Relaxed structures: C2/m In2Si2O7(110) on P-3m1 Hf2N2S(01-11)

3 cells of In2Si2O7(110) on 3 of Hf2N2S(01-11), with [1-1-2] along [1-213]; the film is strained by +4.9% and −4.7% in the plane and +0.1% along its normal. The learned potential PET-MAD placed the film on the substrate, for up to three pairs of terminations. DFT then relaxed up to 6 Å on each side of the interface, with the rest of the substrate held and the rest of the film rigid, and the same atoms of each slab alone.

The interface (48 Hf, 24 In, 48 N, 84 O, 24 S and 24 Si atoms), relaxed in r2SCAN+rVV10:
252
Lattice="-1.7854 7.1024 0 -10.7124 0 0 0 0 56" pbc="T T F"
N -10.718 5.532 6.915
N -7.147 5.532 6.915
N -3.577 5.532 6.915
S -10.708 2.263 7.544
S -7.137 2.263 7.544
S -3.566 2.263 7.544
Hf -8.932 4.668 7.589
Hf -5.361 4.668 7.589
Hf -1.791 4.668 7.589
Hf -8.934 0.225 7.933
Hf -5.363 0.225 7.933
Hf -1.793 0.225 7.933
N -8.933 6.498 8.666
N -5.362 6.498 8.666
N -1.791 6.498 8.666
N -8.926 3.997 9.607
N -5.355 3.997 9.607
N -1.784 3.997 9.607
Hf -10.712 3.123 10.334
Hf -7.141 3.123 10.334
Hf -3.571 3.123 10.334
S -8.929 0.996 10.522
S -5.358 0.996 10.522
S -1.787 0.996 10.522
Hf -8.926 5.913 10.649
Hf -5.356 5.913 10.649
Hf -1.785 5.913 10.649
N -10.712 5.053 11.325
N -7.141 5.053 11.325
N -3.57 5.053 11.325
N -10.712 2.631 12.429
N -7.142 2.631 12.429
N -3.571 2.631 12.429
Hf -8.927 1.782 13.164
Hf -5.356 1.782 13.164
Hf -1.785 1.782 13.164
S -8.927 6.732 13.268
S -5.356 6.732 13.268
S -1.785 6.732 13.268
Hf -10.712 4.58 13.372
Hf -7.142 4.58 13.372
Hf -3.571 4.58 13.372
N -8.927 3.731 14.106
N -5.356 3.731 14.106
N -1.785 3.731 14.106
N -8.927 1.285 15.213
N -5.356 1.285 15.213
N -1.785 1.285 15.213
Hf -10.712 0.436 15.948
Hf -7.142 0.436 15.948
Hf -3.571 0.436 15.948
S -10.712 5.386 16.052
S -7.142 5.386 16.052
S -3.571 5.386 16.052
Hf -8.927 3.234 16.156
Hf -5.356 3.234 16.156
Hf -1.785 3.234 16.156
N -10.712 2.384 16.89
N -7.142 2.384 16.89
N -3.571 2.384 16.89
N -8.927 7.041 17.997
N -5.356 7.041 17.997
N -1.785 7.041 17.997
Hf -10.712 6.191 18.732
Hf -7.142 6.191 18.732
Hf -3.571 6.191 18.732
S -8.927 4.039 18.836
S -5.356 4.039 18.836
S -1.785 4.039 18.836
Hf -10.712 1.887 18.94
Hf -7.142 1.887 18.94
Hf -3.571 1.887 18.94
N -8.927 1.038 19.674
N -5.356 1.038 19.674
N -1.785 1.038 19.674
N -10.712 5.694 20.781
N -7.142 5.694 20.781
N -3.571 5.694 20.781
Hf -8.927 4.845 21.515
Hf -5.356 4.845 21.515
Hf -1.785 4.845 21.515
S -10.712 2.693 21.62
S -7.142 2.693 21.62
S -3.571 2.693 21.62
Hf -8.927 0.541 21.724
Hf -5.356 0.541 21.724
Hf -1.785 0.541 21.724
N -8.927 6.794 22.458
N -5.356 6.794 22.458
N -1.785 6.794 22.458
N -8.906 4.349 23.564
N -5.351 4.338 23.572
N -1.8 4.348 23.554
Hf -10.727 3.517 24.267
Hf -7.115 3.49 24.322
Hf -3.567 3.493 24.303
S -1.803 1.332 24.372
S -5.368 1.317 24.456
S -8.887 1.401 24.456
Hf -8.912 6.261 24.475
Hf -5.335 6.283 24.538
Hf -1.811 6.323 24.512
N -10.723 5.51 25.201
N -7.143 5.446 25.254
N -3.545 5.404 25.279
N -3.528 2.942 26.349
N -10.822 3.003 26.263
N -7.015 2.975 26.411
Hf -1.841 2.033 27.043
S -0.028 0.104 27.128
Hf -9.023 2.372 27.054
S -5.373 7.017 27.142
Hf -5.272 2.12 27.238
Hf -10.775 5.023 27.247
Hf -7.042 4.856 27.275
Hf -3.392 4.87 27.357
S -7.321 0.266 27.454
N -8.956 4.353 27.572
N -1.637 3.851 28.126
N -5.15 4.056 28.096
O -5.227 1.322 29.196
O -2.539 1.613 29.37
O -9.457 2.551 29.351
O -3.189 5.695 29.373
O -11.047 6.022 29.444
O -7.315 4.449 29.623
In -7.517 0.21 29.853
In -0.904 2.866 29.919
In -5.179 4.944 29.976
Si -3.919 1.193 30.145
Si -1.79 5.822 30.194
Si -8.337 3.373 30.274
O -5.606 6.821 30.879
O -7.559 2.088 30.956
O -1.623 4.473 31.11
O -2.011 7.013 31.254
O -4.233 2.131 31.431
O -9.026 4.155 31.531
O -8.847 6.801 31.805
O -11.166 2.31 31.897
O -4.647 4.604 31.943
Si -0.3 0.835 32.565
Si -8.722 5.371 32.588
Si -4.437 3.151 32.657
In -7.567 1.59 32.995
In -1.054 4.014 33.046
In -5.244 6.388 32.969
O -7.238 5.322 33.278
O -1.655 0.433 33.428
O -9.575 0.7 33.351
O -5.792 2.747 33.505
O -3.034 3.101 33.478
O -10.005 5.151 33.586
O -7.002 0.287 34.567
O -4.22 0.59 34.562
O -11.168 2.655 34.567
O -8.386 2.957 34.562
O -4.622 5.022 34.567
O -1.84 5.325 34.562
In -2.44 1.764 35.014
In -6.606 4.132 35.014
In -10.772 6.499 35.014
Si -5.598 0.218 35.393
Si -9.764 2.586 35.393
Si -3.217 4.953 35.393
O -9.596 1.154 36.156
O -3.049 3.521 36.156
O -7.215 5.889 36.156
O -5.767 1.269 36.597
O -9.933 3.636 36.597
O -3.386 6.004 36.597
O -1.936 1.389 37.031
O -6.103 3.757 37.031
O -10.268 6.124 37.031
Si -5.934 2.326 37.796
Si -10.1 4.693 37.796
Si -3.554 7.061 37.796
In -9.093 0.78 38.174
In -2.546 3.147 38.174
In -6.712 5.515 38.174
O -7.312 1.957 38.628
O -4.53 2.26 38.621
O -11.478 4.324 38.628
O -8.696 4.627 38.621
O -4.932 6.691 38.628
O -2.149 6.995 38.621
O -9.879 2.113 39.745
O -3.333 4.48 39.745
O -7.499 6.848 39.745
O -1.949 1.811 39.75
O -6.115 4.178 39.75
O -10.281 6.545 39.75
In -3.933 0.92 40.197
In -8.099 3.287 40.197
In -1.552 5.655 40.197
Si -0.544 1.742 40.577
Si -4.71 4.109 40.577
Si -8.876 6.477 40.577
O -0.376 0.309 41.339
O -4.542 2.677 41.339
O -8.708 5.044 41.339
O -7.26 0.425 41.781
O -0.713 2.792 41.781
O -4.879 5.16 41.781
O -3.429 0.545 42.214
O -7.595 2.913 42.214
O -11.761 5.28 42.214
Si -7.427 1.482 42.979
Si -11.593 3.849 42.979
Si -5.047 6.217 42.979
In -4.039 2.303 43.358
In -8.205 4.671 43.358
In -12.371 7.038 43.358
O -8.805 1.112 43.811
O -6.023 1.416 43.805
O -2.259 3.48 43.811
O -10.189 3.783 43.805
O -6.425 5.847 43.811
O -3.642 6.151 43.805
O -0.654 1.285 44.841
O -4.82 3.653 44.841
O -8.986 6.02 44.841
O -3.443 1.056 45.028
O -7.609 3.423 45.028
O -11.775 5.791 45.028
In -5.427 0.064 45.375
In -9.593 2.431 45.375
In -3.046 4.799 45.375
Si -1.982 0.942 45.75
Si -6.148 3.309 45.75
Si -10.314 5.677 45.75
O -6.047 1.842 46.45
O -10.213 4.209 46.45
O -3.666 6.577 46.45
O -1.861 1.977 46.983
O -6.027 4.345 46.983
O -10.193 6.712 46.983
O -9.364 1.957 47.452
O -2.817 4.324 47.452
O -6.983 6.692 47.452
Si -8.928 0.551 48.207
Si -2.382 2.918 48.207
Si -6.548 5.286 48.207
In -5.631 1.403 48.443
In -9.797 3.771 48.443
In -3.251 6.139 48.443
O -3.717 2.224 48.873
O -7.883 4.591 48.873
O -12.049 6.959 48.873
O -7.597 0.92 49.103
O -1.05 3.288 49.103
O -5.216 5.655 49.103

The strained slab of C2/m In2Si2O7(110) alone (24 In, 84 O and 24 Si atoms), relaxed in r2SCAN+rVV10:
132
Lattice="-1.7854 7.1024 0 -10.7124 0 0 0 0 33.6" pbc="T T F"
O -5.414 0.754 6.895
O -9.579 3.122 6.896
O -3.033 5.489 6.895
O -2.744 1.832 7.13
O -6.91 4.2 7.13
O -11.076 6.567 7.13
In -7.372 0.269 7.54
In -0.825 2.636 7.54
In -4.991 5.004 7.54
Si -4.079 1.122 7.786
Si -8.244 3.49 7.786
Si -1.698 5.857 7.786
O -7.8 2.08 8.532
O -1.253 4.448 8.532
O -5.419 6.815 8.532
O -4.599 2.039 9.026
O -8.765 4.407 9.027
O -2.218 6.774 9.027
O -11.133 2.19 9.528
O -4.587 4.558 9.528
O -8.753 6.926 9.528
Si -0.309 0.727 10.239
Si -4.475 3.095 10.238
Si -8.641 5.463 10.238
In -7.572 1.612 10.605
In -1.026 3.98 10.605
In -5.192 6.347 10.605
O -9.558 0.629 10.961
O -3.012 2.996 10.961
O -7.178 5.364 10.961
O -1.637 0.389 11.151
O -5.803 2.756 11.151
O -9.969 5.124 11.151
O -6.984 0.264 12.18
O -4.202 0.567 12.175
O -11.15 2.632 12.18
O -8.367 2.934 12.175
O -4.603 4.999 12.18
O -1.821 5.302 12.175
In -2.421 1.741 12.626
In -6.587 4.109 12.626
In -10.753 6.476 12.626
Si -5.579 0.195 13.006
Si -9.745 2.563 13.006
Si -3.199 4.93 13.006
O -9.577 1.131 13.768
O -3.03 3.498 13.768
O -7.196 5.866 13.768
O -5.748 1.246 14.21
O -9.914 3.613 14.21
O -3.367 5.981 14.21
O -1.918 1.366 14.644
O -6.084 3.734 14.644
O -10.25 6.101 14.644
Si -5.915 2.303 15.409
Si -10.081 4.67 15.409
Si -3.535 7.038 15.409
In -9.074 0.757 15.787
In -2.527 3.124 15.787
In -6.693 5.492 15.787
O -7.293 1.934 16.241
O -4.511 2.237 16.234
O -11.46 4.301 16.241
O -8.677 4.604 16.234
O -4.913 6.669 16.241
O -2.13 6.972 16.234
O -1.93 1.788 17.363
O -9.86 2.09 17.358
O -6.096 4.155 17.363
O -3.314 4.457 17.358
O -10.262 6.522 17.363
O -7.48 6.825 17.358
In -3.914 0.897 17.81
In -8.08 3.264 17.81
In -1.533 5.632 17.81
Si -0.526 1.719 18.189
Si -4.692 4.086 18.189
Si -8.857 6.454 18.189
O -0.357 0.286 18.952
O -4.523 2.654 18.952
O -8.689 5.021 18.952
O -7.241 0.402 19.393
O -11.407 2.769 19.393
O -4.86 5.137 19.393
O -3.411 0.522 19.827
O -7.577 2.89 19.827
O -11.743 5.257 19.827
Si -7.408 1.459 20.592
Si -11.574 3.826 20.592
Si -5.028 6.194 20.592
In -4.02 2.28 20.971
In -8.186 4.647 20.971
In -12.352 7.015 20.971
O -8.787 1.089 21.424
O -6.004 1.393 21.418
O -2.24 3.457 21.424
O -10.17 3.76 21.418
O -6.406 5.824 21.424
O -3.623 6.128 21.418
O -0.635 1.262 22.454
O -4.801 3.63 22.454
O -8.967 5.997 22.454
O -3.424 1.033 22.641
O -7.59 3.4 22.641
O -11.756 5.768 22.641
In -5.408 0.041 22.988
In -9.574 2.408 22.988
In -3.028 4.776 22.988
Si -1.964 0.919 23.363
Si -6.13 3.286 23.363
Si -10.296 5.654 23.363
O -6.028 1.819 24.063
O -10.194 4.186 24.063
O -3.648 6.553 24.063
O -1.843 1.954 24.596
O -6.009 4.322 24.596
O -10.175 6.689 24.596
O -9.345 1.934 25.065
O -2.799 4.301 25.065
O -6.965 6.669 25.065
Si -8.909 0.528 25.82
Si -2.363 2.895 25.82
Si -6.529 5.263 25.82
In -5.613 1.381 26.055
In -9.779 3.748 26.055
In -3.232 6.115 26.055
O -3.699 2.201 26.486
O -7.865 4.568 26.486
O -12.031 6.936 26.486
O -7.578 0.897 26.715
O -1.032 3.265 26.715
O -5.197 5.632 26.715
